Relaxed structures: I-42d ZnGeP2(110) on I-42d CuGaS2(110)

1 cell of ZnGeP2(110) on 1 of CuGaS2(110), with [1-11] along [1-11]; the film is strained by −2.1% and −2.3% in the plane and +1.3% along its normal. The learned potential PET-MAD placed the film on the substrate, for up to three pairs of terminations. DFT then relaxed up to 6 Å on each side of the interface, with the rest of the substrate held and the rest of the film rigid, and the same atoms of each slab alone.

The interface (12 Cu, 12 Ga, 12 Ge, 24 P, 24 S and 12 Zn atoms), relaxed in r2SCAN+rVV10:
96
Lattice="6.4373 0 0 -2.0646 6.0972 0 0 0 60.48" pbc="T T F"
S 3.248 2.337 7.921
S -1.048 5.406 8.245
Ga 2.928 0.373 8.766
Cu 5.068 3.237 8.774
Cu 2.353 2.87 9.942
S 2.195 5.25 10.12
Ga 4.312 6.092 10.117
S 0.088 2.283 10.153
S 3.263 2.287 11.986
Ga -1.013 3.061 11.997
S -1.018 5.346 12.004
Cu 1.143 6.093 11.982
Cu 0 0 13.873
S 0.029 2.285 13.874
Ga 2.186 3.049 13.873
S 2.218 5.337 13.871
Ga 3.219 0 15.748
Cu -1.032 3.049 15.748
S -1.003 5.334 15.747
S 3.25 2.288 15.75
Ga 0 0 17.624
S 0.031 2.288 17.622
Cu 2.186 3.049 17.624
S 2.216 5.334 17.626
Cu 3.219 0 19.5
S 3.248 2.285 19.498
Ga -1.032 3.049 19.5
S -1.001 5.337 19.502
Cu 0 0 21.376
S 0.029 2.285 21.378
Ga 2.186 3.049 21.376
S 2.218 5.337 21.374
S -1.003 5.334 23.25
Ga 3.219 0 23.252
S 3.25 2.288 23.253
Cu -1.032 3.049 23.252
S 0.031 2.285 25.118
Cu 2.181 3.053 25.118
S 2.209 5.334 25.135
Ga 4.368 6.094 25.126
S 3.245 2.276 26.976
Ga 5.39 3.048 26.983
S -1.01 5.332 27.003
Cu 1.156 6.084 27.029
S 0.066 2.238 28.819
Ga 2.247 2.98 28.916
S 2.219 5.297 28.885
Cu -2.039 6.036 28.947
P -0.965 5.276 30.735
P 3.327 2.197 30.788
Ge 1.206 6.018 30.838
Zn -0.942 2.965 30.862
P 2.318 5.232 32.711
Ge -1.937 5.963 32.721
P 0.138 2.165 32.763
Zn 2.322 2.919 32.762
P 3.362 2.181 34.711
Ge -0.904 2.924 34.688
P -0.915 5.219 34.665
Zn 1.277 5.963 34.682
P 0.142 2.185 36.615
Ge 2.313 2.923 36.631
P 2.31 5.215 36.648
Zn -1.94 5.969 36.632
P 3.344 2.165 38.561
Zn -0.906 2.921 38.576
P -0.891 5.235 38.594
Ge 1.28 5.971 38.577
P 0.123 2.166 40.539
Zn 2.311 2.92 40.524
P 2.328 5.234 40.507
Ge -1.938 5.972 40.523
P 3.359 2.187 42.486
Ge -0.906 2.922 42.469
P -0.907 5.214 42.453
Zn 1.28 5.97 42.468
P 0.142 2.185 44.398
Ge 2.313 2.923 44.415
P 2.31 5.215 44.431
Zn -1.94 5.969 44.415
P 3.344 2.165 46.344
Zn -0.906 2.921 46.36
P -0.891 5.235 46.378
Ge 1.28 5.971 46.36
P 0.098 2.18 48.323
Zn 2.292 2.921 48.284
P 2.321 5.244 48.316
Ge -1.935 5.983 48.293
P -0.889 5.225 50.207
P 3.317 2.16 50.264
Ge -0.951 2.924 50.28
Zn 1.331 5.928 50.387
Zn 6.231 0.021 51.82
Ge 2.03 3.242 51.826
P 0.001 2.307 52.309
P 2.166 5.309 52.569

The strained slab of I-42d ZnGeP2(110) alone (12 Ge, 24 P and 12 Zn atoms), relaxed in r2SCAN+rVV10:
48
Lattice="6.4373 0 0 -2.0646 6.0972 0 0 0 35.84" pbc="T T F"
P 3.206 2.267 6.828
P -1.04 5.38 7.112
Ge 3.056 0.216 7.608
Zn 5.194 3.099 7.606
Zn 2.357 2.856 9.022
P 2.278 5.195 9.141
Ge -1.992 5.979 9.137
P 0.132 2.18 9.207
P 3.349 2.196 11.095
Ge -0.91 2.939 11.128
P -0.945 5.234 11.085
Zn 1.25 5.966 11.128
P 0.133 2.185 13.039
Ge 2.304 2.923 13.056
P 2.301 5.214 13.072
Zn -1.948 5.968 13.056
P 3.335 2.165 14.985
Zn -0.915 2.921 15.001
P -0.901 5.235 15.019
Ge 1.271 5.971 15.001
Zn 2.302 2.92 16.948
P 2.319 5.234 16.931
Ge -1.947 5.971 16.947
P 0.114 2.166 16.964
P 3.35 2.186 18.91
Ge -0.915 2.922 18.893
P -0.916 5.214 18.877
Zn 1.271 5.97 18.892
P 0.133 2.185 20.823
Ge 2.304 2.923 20.839
Zn -1.948 5.968 20.84
P 2.301 5.214 20.856
P 3.335 2.165 22.769
Zn -0.915 2.921 22.784
P -0.901 5.235 22.802
Ge 1.271 5.971 22.785
P 0.09 2.18 24.747
Zn 2.283 2.921 24.708
P 2.312 5.244 24.74
Ge -1.944 5.983 24.718
P -0.898 5.224 26.631
P 3.308 2.16 26.688
Ge -0.96 2.924 26.704
Zn 1.322 5.927 26.812
Zn 6.222 0.02 28.244
Ge 2.021 3.242 28.25
P -0.008 2.307 28.733
P 2.157 5.309 28.994
